Relaxed structures: Im-3m W(110) on Pnma MoO3(100)

8 cells of W(110) on 4 of MoO3(100), with [1-1-1] along [011]; the film is strained by +4.2% and −2.2% in the plane and −0.6% along its normal. The learned potential PET-MAD placed the film on the substrate, for up to three pairs of terminations. DFT then relaxed up to 6 Å on each side of the interface, with the rest of the substrate held and the rest of the film rigid, and the same atoms of each slab alone.

The interface (Mo24O72W48), relaxed in r2SCAN+rVV10:
144
Lattice="3.6869 3.9015 0 -7.3737 7.8029 0 0 0 46.08" pbc="T T F"
O -2.768 4.014 6.909
O 0.919 4.014 6.909
O -6.455 7.915 6.909
O -2.768 7.915 6.909
Mo -2.767 4.184 8.565
Mo 0.919 4.184 8.565
Mo -6.454 8.085 8.565
Mo -2.767 8.085 8.565
O 0.918 2.015 8.781
O -2.769 5.917 8.781
O 0.918 5.917 8.781
O -2.769 9.818 8.781
O -0.925 3.886 9.106
O 2.762 3.886 9.106
O -4.612 7.787 9.106
O -0.925 7.787 9.106
O -2.769 3.903 10.943
O 0.917 3.903 10.943
O -6.456 7.804 10.943
O -2.769 7.804 10.943
O -0.927 1.88 11.243
O -4.614 5.781 11.243
O -0.927 5.781 11.243
O -4.614 9.682 11.243
Mo -0.923 3.609 11.471
Mo 2.764 3.609 11.471
Mo -4.61 7.511 11.471
Mo -0.923 7.511 11.471
O -0.922 3.767 13.135
O 2.765 3.767 13.135
O -4.609 7.669 13.135
O -0.922 7.669 13.135
O 0.922 1.817 13.73
O -2.765 5.718 13.73
O 0.922 5.718 13.73
O -2.765 9.62 13.73
Mo 0.922 1.651 15.396
Mo -2.765 5.553 15.396
Mo 0.922 5.553 15.396
Mo -2.765 9.454 15.396
O -2.765 3.819 15.619
O 0.922 3.819 15.619
O -6.452 7.721 15.619
O -2.765 7.721 15.619
O -0.922 1.95 15.927
O -4.609 5.852 15.927
O -0.922 5.852 15.927
O -4.609 9.753 15.927
O 0.922 1.951 17.747
O -2.765 5.853 17.747
O 0.922 5.852 17.747
O -2.765 9.754 17.747
O -0.922 3.984 18.055
O 2.765 3.984 18.055
O -4.609 7.885 18.055
O -0.922 7.885 18.055
Mo -0.922 2.25 18.278
Mo -4.609 6.152 18.278
Mo -0.922 6.152 18.278
Mo -4.609 10.053 18.278
O -0.922 2.085 19.944
O -4.609 5.986 19.944
O -0.922 5.986 19.944
O -4.609 9.888 19.944
O -2.765 4.035 20.538
O 0.922 4.035 20.538
O -6.452 7.937 20.538
O -2.765 7.937 20.538
Mo -2.789 4.062 22.198
Mo 0.916 4.06 22.188
Mo -6.43 7.954 22.196
Mo -2.745 7.96 22.196
O 0.879 2.067 22.447
O -2.815 5.98 22.434
O 0.926 5.973 22.438
O -2.66 9.883 22.438
O 2.758 3.934 22.839
O -0.946 4.041 22.892
O -4.557 8.043 22.913
O -0.928 7.845 23.07
O -0.822 1.974 24.794
O 0.842 4.276 24.834
O -4.599 6.089 24.802
O -6.5 7.833 24.759
Mo -0.899 3.695 24.92
Mo 2.729 3.896 24.904
O -2.617 4.291 24.888
Mo -4.626 7.98 24.973
O -2.741 8.037 25.133
Mo -0.865 8.236 25.087
O -4.774 9.886 25.092
O -0.631 6.519 26.202
O 2.693 4.226 26.929
O -0.8 3.55 26.96
O -3.983 5.106 27.034
O -5.147 7.687 26.999
W -0.528 6.174 28.042
W -3.26 11.07 28.227
W -0.915 1.912 28.297
W 0.987 3.797 28.268
W -2.446 4.281 28.283
W -3.73 6.734 28.281
W -5.025 9.196 28.346
W -1.882 8.584 28.354
W 0.681 1.621 30.429
W -0.703 4.077 30.433
W 1.15 6.008 30.422
W -5.315 6.962 30.442
W 2.535 3.583 30.463
W -3.959 4.502 30.452
W -2.1 6.452 30.458
W -3.485 8.925 30.47
W -0.94 1.875 32.665
W 0.903 3.82 32.667
W -2.317 4.294 32.68
W -0.481 6.255 32.672
W -3.71 6.736 32.665
W -1.857 8.687 32.68
W -5.082 9.179 32.678
W -3.247 11.133 32.675
W 0.676 1.624 34.894
W 2.519 3.575 34.894
W -0.707 4.063 34.894
W -3.933 4.551 34.894
W 1.136 6.014 34.894
W -2.089 6.501 34.894
W -5.316 6.989 34.894
W -3.472 8.94 34.894
W -0.935 1.867 37.109
W 0.908 3.817 37.109
W -2.318 4.305 37.109
W -0.474 6.256 37.109
W -3.701 6.743 37.109
W -1.857 8.694 37.109
W -5.083 9.182 37.109
W -3.24 11.133 37.109
W 0.683 1.618 39.241
W 2.526 3.569 39.241
W -0.699 4.057 39.241
W -3.925 4.544 39.241
W 1.144 6.007 39.241
W -2.082 6.495 39.241
W -5.308 6.983 39.241
W -3.465 8.934 39.241

The strained slab of Im-3m W(110) alone (W48), relaxed in r2SCAN+rVV10:
48
Lattice="3.6869 3.9015 0 -7.3737 7.8029 0 0 0 24" pbc="T T F"
W 0.743 3.069 6.519
W -2.483 3.557 6.519
W 2.586 5.02 6.519
W -0.64 5.508 6.519
W -3.865 5.995 6.519
W -2.022 7.946 6.519
W -5.248 8.433 6.519
W -3.404 10.384 6.519
W 0.509 0.874 8.663
W 2.353 2.825 8.663
W -0.873 3.313 8.663
W 0.97 5.263 8.663
W -2.256 5.751 8.663
W -5.482 6.239 8.663
W -0.412 7.702 8.663
W -3.638 8.189 8.663
W 0.74 3.069 10.888
W -2.486 3.556 10.888
W 2.583 5.019 10.888
W -0.643 5.507 10.888
W -3.869 5.995 10.888
W -2.026 7.945 10.888
W -5.252 8.433 10.888
W -3.408 10.384 10.888
W 0.509 0.875 13.111
W 2.352 2.825 13.111
W -0.874 3.313 13.111
W 0.969 5.264 13.111
W -2.257 5.751 13.111
W -5.483 6.239 13.111
W -0.413 7.702 13.111
W -3.639 8.19 13.111
W 0.741 3.067 15.326
W -2.485 3.555 15.326
W 2.584 5.018 15.326
W -0.642 5.506 15.326
W -3.868 5.993 15.326
W -2.024 7.944 15.326
W -5.25 8.432 15.326
W -3.407 10.383 15.326
W 0.516 0.868 17.458
W 2.359 2.819 17.458
W -0.867 3.307 17.458
W 0.977 5.257 17.458
W -2.249 5.745 17.458
W -5.475 6.233 17.458
W -0.406 7.696 17.458
W -3.632 8.184 17.458
